Relaxed structures from a DFT study of interstitial O inside the layer in free-standing monolayer 2H-WSe2

They can include metastable forms and reference structures, such as a clean host or a free molecule. Learned potentials proposed many of the starting structures, and made any amorphous part.

A slab (OSe72W36, charge +2), relaxed in r2SCAN+rVV10:
109
Lattice="19.7951 0 0 -9.8975 17.143 0 0 0 19" pbc="T T F"
Se -0.001 1.922 7.797
Se 3.309 1.934 7.833
Se 6.609 1.91 7.832
Se 9.897 1.9 7.831
Se 13.185 1.91 7.832
Se 16.485 1.934 7.833
Se -1.655 4.768 7.836
Se 1.654 4.768 7.836
Se 4.951 4.766 7.829
Se 8.245 4.762 7.831
Se 11.55 4.763 7.831
Se 14.844 4.766 7.829
Se -3.291 7.622 7.829
Se 0 7.616 7.83
Se 3.291 7.622 7.829
Se 6.595 7.614 7.828
Se 9.898 7.605 7.832
Se 13.2 7.613 7.829
Se -4.944 10.467 7.836
Se -1.651 10.476 7.83
Se 1.651 10.476 7.83
Se 4.945 10.467 7.836
Se 8.227 10.451 7.833
Se 11.568 10.451 7.833
Se 9.898 13.198 7.798
Se -6.582 13.323 7.797
Se -3.29 13.333 7.836
Se 0 13.323 7.829
Se 3.29 13.333 7.836
Se 6.582 13.323 7.797
Se -4.918 16.183 7.833
Se -1.644 16.189 7.829
Se 1.644 16.189 7.829
Se 4.917 16.184 7.833
Se -8.132 16.256 7.798
Se 8.132 16.256 7.8
W 3.37 0.04 9.5
W 6.615 0.003 9.5
W 13.18 0.002 9.5
W 16.423 0.041 9.5
W 0 0.083 9.5
W -1.63 2.859 9.5
W 1.629 2.859 9.5
W 4.96 2.868 9.5
W 8.256 2.861 9.5
W 11.538 2.862 9.5
W 14.835 2.869 9.5
W 0 5.714 9.5
W 3.308 5.723 9.5
W 6.594 5.716 9.5
W 9.897 5.703 9.5
W 13.201 5.716 9.5
W 16.486 5.724 9.5
W -1.643 8.574 9.5
W 1.643 8.574 9.5
W 4.944 8.557 9.5
W 8.243 8.554 9.5
W 11.552 8.555 9.5
W 14.851 8.557 9.5
W 9.898 11.345 9.5
W -6.585 11.444 9.5
W -3.298 11.427 9.5
W 0 11.42 9.5
W 3.298 11.427 9.5
W 6.585 11.444 9.5
W -8.175 14.243 9.5
W 8.175 14.243 9.5
W -4.956 14.265 9.5
W -1.635 14.288 9.5
W 1.636 14.288 9.5
W 4.956 14.266 9.5
O 9.898 15.237 9.5
W 0 17.136 9.5
Se 0 1.922 11.203
Se 3.309 1.934 11.167
Se 6.609 1.91 11.168
Se 9.897 1.9 11.169
Se 13.185 1.91 11.168
Se 16.485 1.934 11.167
Se -1.655 4.768 11.164
Se 1.654 4.768 11.164
Se 4.951 4.766 11.171
Se 8.245 4.762 11.169
Se 11.55 4.763 11.169
Se 14.844 4.766 11.172
Se -3.291 7.622 11.171
Se 0 7.616 11.17
Se 3.291 7.622 11.171
Se 6.595 7.614 11.172
Se 9.898 7.605 11.168
Se 13.2 7.614 11.171
Se -4.945 10.467 11.164
Se -1.651 10.476 11.17
Se 1.651 10.476 11.17
Se 4.945 10.467 11.164
Se 8.227 10.451 11.167
Se 11.568 10.451 11.167
Se 9.898 13.198 11.202
Se -6.582 13.323 11.203
Se -3.29 13.333 11.164
Se 0 13.323 11.171
Se 3.29 13.333 11.164
Se 6.582 13.323 11.203
Se -4.918 16.184 11.167
Se -1.644 16.189 11.172
Se 1.644 16.189 11.172
Se 4.917 16.184 11.168
Se -8.132 16.257 11.202
Se 8.132 16.257 11.201

A slab (OSe72W36, charge +1, net moment 1 μB), relaxed in r2SCAN+rVV10:
109
Lattice="19.7951 0 0 -9.8975 17.143 0 0 0 19" pbc="T T F"
Se 8.252 15.391 7.536
Se 6.527 13.18 8.03
Se 9.971 13.179 8.03
Se -8.308 16.215 8.024
Se 5.013 16.215 8.025
Se 3.297 1.934 8.078
Se 6.598 1.916 8.083
Se 9.9 1.916 8.083
Se 13.201 1.934 8.078
Se 0.024 2.033 8.063
Se 16.474 2.033 8.064
Se -1.649 4.816 8.116
Se 1.657 4.808 8.112
Se 4.949 4.771 8.114
Se 8.249 4.761 8.115
Se 11.549 4.771 8.113
Se 14.841 4.808 8.112
Se -3.299 7.638 8.12
Se 0.002 7.638 8.12
Se 3.299 7.616 8.123
Se 6.598 7.594 8.127
Se 9.9 7.594 8.127
Se 13.199 7.616 8.123
Se 4.94 10.423 8.107
Se 8.249 10.401 8.107
Se 11.558 10.422 8.107
Se -4.948 10.471 8.099
Se -1.648 10.48 8.101
Se 1.651 10.471 8.099
Se -6.594 13.323 8.067
Se -3.297 13.332 8.071
Se 0 13.332 8.071
Se 3.297 13.323 8.067
Se -4.957 16.199 8.053
Se -1.649 16.197 8.069
Se 1.66 16.199 8.052
O 8.247 17.014 8.297
W 3.273 0 9.706
W 6.59 0.002 9.732
W 9.908 0.002 9.731
W 13.225 0 9.706
W -0.032 0.102 9.677
W 16.529 0.103 9.678
W 8.249 14.106 9.673
W -4.952 14.299 9.723
W -1.648 14.292 9.734
W 1.655 14.299 9.723
W 4.99 14.291 9.691
W 11.509 14.291 9.69
W 8.249 2.847 9.762
W -1.649 2.899 9.762
W 1.657 2.895 9.758
W 4.948 2.855 9.758
W 11.55 2.855 9.758
W 14.841 2.895 9.758
W -3.303 5.74 9.789
W 0.006 5.74 9.789
W 3.303 5.719 9.79
W 6.598 5.697 9.79
W 9.899 5.697 9.79
W 13.195 5.719 9.79
W 4.948 8.549 9.792
W 8.249 8.537 9.796
W 11.55 8.549 9.792
W -4.95 8.583 9.785
W -1.649 8.59 9.783
W 1.653 8.583 9.785
W -3.302 11.442 9.757
W 0.005 11.442 9.757
W 3.304 11.426 9.755
W 6.599 11.371 9.768
W 9.899 11.37 9.768
W 13.194 11.425 9.755
Se 8.249 16.13 11.238
Se -8.308 16.214 11.342
Se 5.01 16.214 11.343
Se 0.006 1.912 11.409
Se 3.293 1.883 11.405
Se 6.595 1.886 11.417
Se 9.903 1.886 11.417
Se 13.205 1.883 11.404
Se 16.491 1.913 11.41
Se 4.947 4.74 11.449
Se 8.249 4.733 11.449
Se 11.551 4.74 11.449
Se -4.95 10.502 11.433
Se -1.648 10.507 11.432
Se 1.653 10.502 11.433
Se 4.939 10.467 11.442
Se 11.559 10.467 11.442
Se 6.59 13.31 11.397
Se 9.908 13.31 11.396
Se -6.622 13.364 11.375
Se -3.307 13.359 11.404
Se 0.01 13.359 11.404
Se 3.325 13.364 11.375
Se -4.976 16.199 11.384
Se -1.648 16.196 11.395
Se 1.679 16.199 11.384
Se -1.649 4.785 11.451
Se 1.652 4.771 11.454
Se 14.846 4.771 11.454
Se -3.298 7.644 11.455
Se 0.001 7.644 11.455
Se 3.293 7.619 11.46
Se 6.595 7.594 11.464
Se 9.903 7.594 11.464
Se 13.205 7.62 11.46
Se 8.249 10.446 11.455

A slab (OSe72W36, charge +1, net moment 1 μB), relaxed in r2SCAN+rVV10:
109
Lattice="19.7951 0 0 -9.8975 17.143 0 0 0 19" pbc="T T F"
Se 0.001 1.924 7.799
Se 3.312 1.933 7.832
Se 6.607 1.909 7.83
Se 9.898 1.903 7.828
Se 13.188 1.909 7.829
Se 16.484 1.932 7.831
Se -1.652 4.768 7.833
Se 1.654 4.768 7.833
Se 4.951 4.769 7.826
Se 8.247 4.762 7.829
Se 11.548 4.762 7.828
Se 14.844 4.768 7.825
Se -3.293 7.622 7.826
Se 0.001 7.619 7.827
Se 3.295 7.622 7.827
Se 6.594 7.613 7.827
Se 9.898 7.609 7.83
Se 13.202 7.613 7.826
Se -4.945 10.47 7.833
Se -1.649 10.476 7.826
Se 1.651 10.476 7.827
Se 4.946 10.47 7.834
Se 8.23 10.451 7.833
Se 11.566 10.451 7.832
Se 9.898 13.202 7.799
Se -6.581 13.323 7.8
Se -3.292 13.333 7.832
Se 0.001 13.326 7.826
Se 3.293 13.333 7.833
Se 6.583 13.323 7.8
Se -4.918 16.186 7.831
Se -1.642 16.189 7.825
Se 1.643 16.189 7.825
Se 4.919 16.187 7.832
Se -8.135 16.256 7.798
Se 8.136 16.256 7.798
W 3.367 0.039 9.498
W 6.617 0.001 9.496
W 13.178 0.001 9.496
W 16.429 0.039 9.498
W 0.001 0.084 9.5
W -1.633 2.859 9.497
W 1.634 2.86 9.498
W 4.96 2.872 9.497
W 8.254 2.86 9.496
W 11.541 2.86 9.495
W 14.836 2.872 9.496
W 0.001 5.718 9.496
W 3.307 5.722 9.496
W 6.597 5.715 9.496
W 9.898 5.706 9.496
W 13.199 5.715 9.495
W 16.489 5.722 9.495
W -1.645 8.574 9.495
W 1.646 8.574 9.495
W 4.946 8.561 9.497
W 8.24 8.554 9.497
W 11.556 8.554 9.497
W 14.85 8.561 9.495
W -6.588 11.441 9.498
W -3.295 11.426 9.495
W 0.001 11.423 9.495
W 3.296 11.426 9.496
W 6.589 11.441 9.498
W 9.898 11.35 9.499
W -8.175 14.244 9.5
W 8.177 14.244 9.501
W -4.954 14.27 9.497
W -1.639 14.287 9.495
W 1.64 14.287 9.495
W 4.955 14.27 9.498
O 9.898 15.239 9.502
W 0 17.14 9.495
Se 0 1.926 11.198
Se 3.313 1.934 11.163
Se 6.608 1.909 11.163
Se 9.898 1.903 11.163
Se 13.188 1.91 11.162
Se 16.483 1.934 11.163
Se -1.653 4.769 11.159
Se 1.653 4.769 11.16
Se 4.952 4.769 11.167
Se 8.247 4.762 11.163
Se 11.549 4.762 11.163
Se 14.844 4.769 11.166
Se -3.293 7.622 11.164
Se 0 7.62 11.164
Se 3.293 7.623 11.165
Se 6.593 7.612 11.167
Se 9.898 7.608 11.163
Se 13.203 7.612 11.166
Se 8.229 10.45 11.164
Se 11.567 10.449 11.164
Se -4.943 10.469 11.159
Se -1.649 10.476 11.163
Se 1.65 10.476 11.164
Se 4.944 10.47 11.16
Se 9.899 13.201 11.202
Se -6.579 13.322 11.197
Se -3.29 13.332 11.159
Se 0.001 13.326 11.164
Se 3.291 13.332 11.159
Se 6.58 13.323 11.198
Se -4.916 16.186 11.163
Se -1.641 16.188 11.166
Se 1.642 16.188 11.166
Se 4.917 16.187 11.163
Se -8.133 16.257 11.202
Se 8.134 16.257 11.202

A slab (OSe72W36), relaxed in r2SCAN+rVV10:
109
Lattice="19.7951 0 0 -9.8975 17.143 0 0 0 19" pbc="T T F"
Se 0 1.929 7.806
Se 3.315 1.933 7.839
Se 6.607 1.908 7.84
Se 9.899 1.906 7.84
Se 13.191 1.909 7.841
Se 16.482 1.934 7.839
Se -1.651 4.769 7.843
Se 1.651 4.768 7.842
Se 4.952 4.771 7.835
Se 8.25 4.76 7.838
Se 11.547 4.761 7.84
Se 14.844 4.771 7.838
Se -3.296 7.621 7.841
Se 0 7.622 7.84
Se 3.295 7.621 7.838
Se 6.592 7.611 7.834
Se 9.899 7.61 7.838
Se 13.205 7.611 7.837
Se 8.231 10.449 7.835
Se 11.566 10.449 7.837
Se -4.943 10.472 7.844
Se -1.647 10.476 7.841
Se 1.647 10.476 7.839
Se 4.943 10.472 7.84
Se 9.899 13.204 7.795
Se -6.577 13.321 7.806
Se -3.292 13.332 7.844
Se 0 13.331 7.841
Se 3.293 13.333 7.842
Se 6.578 13.323 7.803
Se -4.915 16.19 7.839
Se -1.639 16.189 7.838
Se 1.641 16.189 7.838
Se 4.917 16.191 7.838
Se -8.133 16.257 7.798
Se 8.137 16.257 7.797
W 3.364 0.037 9.503
W 6.62 0.001 9.506
W 9.899 0.002 9.507
W 13.177 0 9.505
W 16.433 0.037 9.501
W 0.001 0.084 9.5
W -1.636 2.859 9.504
W 1.638 2.859 9.503
W 4.961 2.875 9.504
W 8.252 2.859 9.506
W 11.545 2.859 9.506
W 14.837 2.875 9.506
W -3.303 5.719 9.507
W 0.001 5.721 9.506
W 3.304 5.719 9.504
W 6.6 5.714 9.504
W 9.898 5.711 9.504
W 13.196 5.714 9.507
W -4.946 8.565 9.507
W -1.647 8.573 9.508
W 1.648 8.573 9.506
W 4.947 8.565 9.503
W 8.238 8.553 9.501
W 11.558 8.554 9.503
W -6.59 11.438 9.503
W -3.294 11.426 9.507
W 0.001 11.427 9.508
W 3.294 11.426 9.505
W 6.59 11.438 9.5
W 9.898 11.355 9.498
W -8.176 14.244 9.5
W 8.177 14.245 9.498
W -4.952 14.273 9.504
W -1.643 14.288 9.507
W 1.644 14.288 9.507
W 4.954 14.275 9.503
O 9.899 15.239 9.498
Se 0.001 1.926 11.2
Se 3.314 1.932 11.169
Se 6.605 1.909 11.171
Se 9.898 1.907 11.173
Se 13.191 1.909 11.171
Se 16.483 1.931 11.169
Se -1.65 4.766 11.168
Se 1.652 4.767 11.167
Se 4.953 4.771 11.173
Se 8.25 4.762 11.171
Se 11.546 4.762 11.172
Se 14.844 4.771 11.175
Se -3.296 7.621 11.174
Se 0.001 7.621 11.173
Se 3.298 7.621 11.17
Se 6.593 7.613 11.171
Se 9.897 7.613 11.168
Se 13.202 7.613 11.174
Se -4.946 10.473 11.168
Se -1.648 10.476 11.174
Se 1.65 10.476 11.173
Se 4.947 10.473 11.165
Se 8.232 10.451 11.165
Se 11.562 10.451 11.167
Se 9.897 13.204 11.201
Se -6.58 13.322 11.199
Se -3.294 13.333 11.169
Se 0.001 13.331 11.173
Se 3.297 13.333 11.167
Se 6.582 13.323 11.196
Se -4.918 16.189 11.17
Se -1.64 16.19 11.175
Se 1.642 16.19 11.175
Se 4.92 16.19 11.168
Se -8.136 16.255 11.205
Se 8.138 16.254 11.202

A slab (OSe72W36), relaxed in r2SCAN+rVV10:
109
Lattice="19.7951 0 0 -9.8975 17.143 0 0 0 19" pbc="T T F"
Se 8.249 15.466 7.48
Se 3.297 1.929 8.143
Se 6.597 1.914 8.148
Se 9.901 1.914 8.148
Se 13.201 1.929 8.143
Se 0.025 2.036 8.12
Se 16.473 2.036 8.12
Se 6.53 13.174 8.087
Se 9.968 13.174 8.087
Se -6.588 13.318 8.117
Se -3.297 13.331 8.136
Se 0 13.331 8.136
Se 3.291 13.318 8.117
Se -8.303 16.214 8.091
Se -4.957 16.197 8.117
Se -1.649 16.195 8.133
Se 1.66 16.197 8.118
Se 5.006 16.214 8.091
Se -1.649 4.818 8.177
Se 1.657 4.808 8.174
Se 4.948 4.769 8.176
Se 8.249 4.76 8.176
Se 11.55 4.769 8.176
Se 14.841 4.808 8.174
Se -3.298 7.638 8.182
Se 0.001 7.638 8.182
Se 3.296 7.615 8.184
Se 6.597 7.595 8.186
Se 9.901 7.595 8.186
Se 13.202 7.615 8.184
Se 4.93 10.419 8.158
Se 8.249 10.405 8.163
Se 11.568 10.419 8.158
Se -4.945 10.47 8.16
Se -1.649 10.479 8.162
Se 1.648 10.47 8.16
O 8.249 17.025 8.429
W -0.03 0.111 9.733
W 16.528 0.111 9.734
W 8.249 14.119 9.668
W 4.976 14.28 9.738
W 11.522 14.28 9.738
W 3.278 -0.002 9.773
W 6.59 -0.001 9.796
W 9.908 -0.001 9.796
W 13.22 -0.001 9.773
W 8.249 2.847 9.824
W -1.649 2.904 9.821
W 1.657 2.897 9.82
W 4.948 2.855 9.822
W 11.55 2.855 9.822
W 14.84 2.897 9.82
W 6.598 5.698 9.849
W 9.9 5.698 9.849
W -4.948 8.582 9.846
W -1.649 8.589 9.845
W 1.651 8.582 9.846
W -3.3 11.44 9.819
W 0.003 11.44 9.819
W 3.303 11.424 9.812
W 6.582 11.364 9.817
W 9.916 11.364 9.817
W 13.195 11.424 9.812
W -4.955 14.294 9.786
W -1.649 14.291 9.798
W 1.658 14.294 9.786
W -3.303 5.741 9.851
W 0.006 5.741 9.851
W 3.302 5.719 9.852
W 13.196 5.719 9.852
W 8.249 8.538 9.852
W 4.945 8.55 9.851
W 11.553 8.55 9.851
Se 8.249 16.113 11.274
Se 6.606 13.317 11.419
Se 9.892 13.317 11.419
Se -6.627 13.361 11.439
Se 3.33 13.361 11.439
Se -8.309 16.21 11.397
Se -4.974 16.194 11.448
Se 1.677 16.194 11.448
Se 5.012 16.21 11.397
Se 0.006 1.912 11.469
Se 3.292 1.884 11.468
Se 6.595 1.886 11.479
Se 9.903 1.886 11.479
Se 13.206 1.884 11.468
Se 16.492 1.912 11.469
Se 4.947 4.742 11.509
Se 8.249 4.736 11.508
Se 11.551 4.741 11.509
Se -1.649 4.785 11.512
Se 1.652 4.772 11.515
Se 14.846 4.772 11.515
Se -3.298 7.644 11.516
Se 0.001 7.644 11.516
Se 3.293 7.62 11.519
Se 6.596 7.598 11.52
Se 9.902 7.598 11.52
Se 13.205 7.62 11.519
Se -4.951 10.502 11.492
Se -1.649 10.506 11.493
Se 1.654 10.502 11.492
Se 4.935 10.467 11.5
Se 8.249 10.455 11.501
Se 11.563 10.467 11.5
Se -3.309 13.356 11.465
Se 0.012 13.356 11.465
Se -1.649 16.194 11.459

A slab (OSe72W36), relaxed in HSE06:
109
Lattice="19.7233 0 0 -9.8616 17.0809 0 0 0 19" pbc="T T F"
Se 0 1.924 7.809
Se 3.303 1.926 7.843
Se 6.583 1.902 7.845
Se 9.863 1.899 7.845
Se 13.142 1.903 7.846
Se 16.421 1.928 7.842
Se 8.22 4.743 7.843
Se 11.505 4.744 7.844
Se -1.645 4.752 7.847
Se 1.645 4.752 7.846
Se 4.934 4.754 7.839
Se 14.79 4.755 7.842
Se -3.283 7.594 7.845
Se -0.001 7.594 7.844
Se 3.283 7.593 7.842
Se 6.567 7.583 7.837
Se 9.862 7.582 7.842
Se 13.157 7.583 7.841
Se -4.924 10.433 7.847
Se -1.641 10.437 7.845
Se 1.64 10.438 7.843
Se 4.924 10.433 7.843
Se 8.201 10.411 7.838
Se 11.524 10.41 7.84
Se 9.863 13.158 7.804
Se -6.55 13.271 7.809
Se -3.279 13.283 7.849
Se 0 13.282 7.845
Se 3.28 13.284 7.846
Se 6.552 13.273 7.805
Se -4.897 16.131 7.843
Se -1.632 16.13 7.842
Se 1.633 16.13 7.842
Se 4.899 16.132 7.841
Se -8.105 16.197 7.807
Se 8.108 16.198 7.806
W 3.353 0.038 9.503
W 6.596 -0.001 9.506
W 9.862 0.001 9.508
W 13.129 0 9.505
W 16.372 0.038 9.501
W 0.001 0.086 9.5
W -1.631 2.85 9.504
W 1.632 2.85 9.503
W 8.222 2.849 9.506
W 11.502 2.849 9.507
W 4.941 2.866 9.505
W 14.783 2.866 9.506
W -3.291 5.699 9.507
W 0 5.7 9.506
W 3.292 5.699 9.504
W 6.575 5.693 9.504
W 9.862 5.69 9.505
W 13.149 5.693 9.507
W -4.928 8.534 9.507
W -1.641 8.542 9.508
W 1.642 8.542 9.506
W 4.928 8.534 9.503
W 8.207 8.522 9.501
W 11.516 8.522 9.503
W 9.862 11.312 9.498
W -6.565 11.395 9.503
W -3.281 11.384 9.508
W 0 11.385 9.508
W 3.282 11.384 9.504
W 6.565 11.396 9.499
W -8.143 14.191 9.499
W -4.934 14.222 9.505
W -1.636 14.236 9.508
W 1.637 14.236 9.507
W 4.935 14.223 9.501
W 8.144 14.193 9.497
O 9.862 15.184 9.496
Se 0.001 1.92 11.195
Se 3.302 1.925 11.165
Se 6.581 1.902 11.167
Se 9.862 1.9 11.17
Se 13.144 1.902 11.167
Se 16.423 1.924 11.165
Se -1.644 4.749 11.164
Se 1.646 4.75 11.163
Se 8.219 4.745 11.167
Se 11.504 4.745 11.169
Se 4.934 4.755 11.169
Se 14.79 4.754 11.172
Se -3.284 7.593 11.17
Se 0.001 7.593 11.17
Se 3.285 7.594 11.167
Se 6.568 7.585 11.168
Se 9.861 7.585 11.164
Se 13.154 7.585 11.171
Se -4.928 10.434 11.165
Se -1.641 10.438 11.171
Se 1.644 10.438 11.169
Se 4.928 10.435 11.16
Se 8.202 10.413 11.16
Se 11.52 10.413 11.162
Se 9.861 13.159 11.19
Se -6.555 13.272 11.196
Se -3.282 13.284 11.165
Se 0.001 13.282 11.17
Se 3.284 13.284 11.162
Se 6.556 13.273 11.192
Se -4.9 16.13 11.166
Se -1.634 16.131 11.173
Se 1.636 16.13 11.172
Se 4.903 16.13 11.164
Se -8.108 16.194 11.193
Se 8.11 16.194 11.192

A slab (OSe72W36, charge -1, net moment 1 μB), relaxed in r2SCAN+rVV10:
109
Lattice="19.7951 0 0 -9.8975 17.143 0 0 0 19" pbc="T T F"
Se 0.001 1.934 7.801
Se 3.313 1.929 7.835
Se 6.604 1.909 7.836
Se 9.898 1.908 7.834
Se 13.192 1.909 7.836
Se 16.482 1.93 7.833
Se -1.649 4.768 7.84
Se 1.65 4.77 7.839
Se 4.95 4.771 7.832
Se 8.251 4.762 7.833
Se 11.545 4.762 7.833
Se 14.846 4.772 7.832
Se -3.294 7.622 7.833
Se 0 7.626 7.83
Se 3.295 7.621 7.833
Se 6.592 7.614 7.833
Se 9.898 7.614 7.836
Se 13.204 7.614 7.833
Se -4.942 10.473 7.839
Se -1.643 10.473 7.83
Se 1.643 10.473 7.829
Se 4.942 10.473 7.839
Se 8.233 10.453 7.834
Se 11.563 10.454 7.834
Se 9.898 13.219 7.797
Se -6.571 13.321 7.803
Se -3.292 13.329 7.839
Se 0 13.33 7.834
Se 3.292 13.329 7.839
Se 6.572 13.32 7.803
Se -8.147 16.249 7.796
Se -4.92 16.191 7.834
Se -1.641 16.188 7.833
Se 1.642 16.188 7.833
Se 4.921 16.19 7.834
Se 8.148 16.249 7.796
W 3.358 0.032 9.5
W 6.618 0 9.5
W 9.898 0.002 9.5
W 13.178 -0.001 9.5
W 16.438 0.034 9.5
W 0.001 0.097 9.5
W -1.635 2.859 9.5
W 1.635 2.861 9.5
W 4.957 2.876 9.5
W 8.252 2.86 9.5
W 11.544 2.861 9.5
W 14.839 2.876 9.5
W -3.301 5.722 9.5
W 0 5.731 9.5
W 3.302 5.722 9.5
W 6.601 5.713 9.5
W 9.898 5.711 9.5
W 13.195 5.713 9.5
W -4.942 8.566 9.5
W -1.645 8.574 9.5
W 1.646 8.574 9.5
W 4.943 8.566 9.5
W 8.238 8.557 9.5
W 11.558 8.557 9.5
W -6.586 11.441 9.5
W -3.283 11.419 9.5
W 0 11.424 9.5
W 3.283 11.418 9.5
W 6.587 11.441 9.5
W 9.897 11.36 9.5
W -8.164 14.241 9.5
W 8.165 14.24 9.5
W -4.951 14.274 9.5
W -1.642 14.284 9.5
W 1.642 14.284 9.5
W 4.952 14.272 9.5
O 9.897 15.241 9.5
Se 0.001 1.934 11.199
Se 3.313 1.929 11.166
Se 6.604 1.909 11.164
Se 9.898 1.908 11.166
Se 13.192 1.909 11.164
Se 16.482 1.929 11.167
Se -1.649 4.768 11.161
Se 1.65 4.769 11.161
Se 4.95 4.771 11.168
Se 8.251 4.762 11.167
Se 11.545 4.762 11.167
Se 14.846 4.771 11.168
Se -3.294 7.622 11.167
Se 0 7.626 11.17
Se 3.295 7.621 11.167
Se 6.592 7.614 11.167
Se 9.898 7.614 11.164
Se 13.204 7.614 11.167
Se -4.942 10.473 11.161
Se -1.643 10.473 11.171
Se 1.643 10.473 11.171
Se 4.942 10.473 11.161
Se 8.233 10.453 11.166
Se 11.562 10.454 11.166
Se 9.897 13.22 11.203
Se -6.571 13.321 11.197
Se -3.292 13.329 11.161
Se 0 13.33 11.167
Se 3.292 13.329 11.161
Se 6.572 13.32 11.197
Se -8.147 16.249 11.204
Se -4.92 16.191 11.167
Se -1.641 16.188 11.168
Se 1.642 16.188 11.168
Se 4.921 16.19 11.166
Se 8.148 16.249 11.204

A slab (OSe72W36, charge -1, net moment 1 μB), relaxed in HSE06:
109
Lattice="19.7233 0 0 -9.8616 17.0809 0 0 0 19" pbc="T T F"
Se 0.001 1.932 7.804
Se 3.3 1.922 7.838
Se 6.579 1.901 7.841
Se 9.862 1.9 7.838
Se 13.145 1.901 7.841
Se 16.423 1.922 7.837
Se 8.219 4.745 7.838
Se 11.504 4.745 7.838
Se -1.644 4.753 7.843
Se 1.644 4.754 7.842
Se 4.932 4.754 7.836
Se 14.791 4.754 7.836
Se -3.283 7.594 7.837
Se 0 7.598 7.834
Se 3.283 7.594 7.837
Se 6.567 7.587 7.836
Se 9.862 7.588 7.84
Se 13.155 7.587 7.836
Se -4.924 10.434 7.842
Se -1.638 10.435 7.834
Se 1.637 10.435 7.834
Se 4.922 10.434 7.842
Se 8.203 10.416 7.837
Se 11.52 10.417 7.837
Se 9.861 13.176 7.807
Se -6.543 13.269 7.805
Se -3.279 13.281 7.842
Se 0 13.281 7.837
Se 3.278 13.281 7.842
Se 6.542 13.268 7.806
Se -4.903 16.132 7.837
Se -1.635 16.129 7.836
Se 1.635 16.129 7.836
Se 4.903 16.131 7.837
Se -8.121 16.188 7.807
Se 8.121 16.187 7.807
W 3.346 0.034 9.5
W 6.593 -0.002 9.5
W 9.861 0.001 9.5
W 13.13 -0.002 9.5
W 16.376 0.034 9.5
W 0.001 0.101 9.5
W 8.221 2.85 9.5
W 11.502 2.85 9.5
W -1.629 2.853 9.5
W 1.63 2.854 9.5
W 4.938 2.865 9.5
W 14.785 2.865 9.5
W -3.291 5.702 9.5
W 0 5.71 9.5
W 3.29 5.701 9.5
W 6.575 5.694 9.5
W 9.862 5.691 9.5
W 13.148 5.694 9.5
W -4.925 8.535 9.5
W -1.64 8.543 9.5
W 1.64 8.542 9.5
W 4.925 8.534 9.5
W 8.207 8.527 9.5
W 11.517 8.527 9.5
W 9.861 11.319 9.5
W -6.561 11.398 9.5
W -3.273 11.379 9.5
W 0 11.384 9.5
W 3.272 11.378 9.5
W 6.56 11.397 9.5
W -8.13 14.186 9.5
W -4.931 14.22 9.5
W -1.636 14.233 9.5
W 1.635 14.233 9.5
W 4.931 14.219 9.5
W 8.129 14.185 9.5
O 9.862 15.185 9.5
Se 0.001 1.932 11.196
Se 3.3 1.922 11.162
Se 6.579 1.901 11.16
Se 9.862 1.9 11.162
Se 13.145 1.901 11.159
Se 16.423 1.922 11.163
Se 8.219 4.745 11.162
Se 11.504 4.745 11.162
Se -1.644 4.753 11.158
Se 1.644 4.753 11.158
Se 4.932 4.754 11.164
Se 14.791 4.754 11.164
Se -3.283 7.594 11.164
Se 0 7.598 11.166
Se 3.283 7.594 11.163
Se 6.567 7.587 11.164
Se 9.862 7.588 11.16
Se 13.155 7.587 11.164
Se -4.924 10.434 11.158
Se -1.638 10.435 11.166
Se 1.637 10.435 11.166
Se 4.922 10.434 11.158
Se 8.203 10.416 11.163
Se 11.52 10.417 11.163
Se 9.861 13.176 11.193
Se -6.543 13.269 11.195
Se -3.279 13.281 11.158
Se 0 13.281 11.163
Se 3.278 13.281 11.158
Se 6.543 13.268 11.194
Se -4.903 16.132 11.163
Se -1.635 16.129 11.164
Se 1.635 16.129 11.164
Se 4.903 16.131 11.163
Se -8.121 16.188 11.193
Se 8.121 16.187 11.193
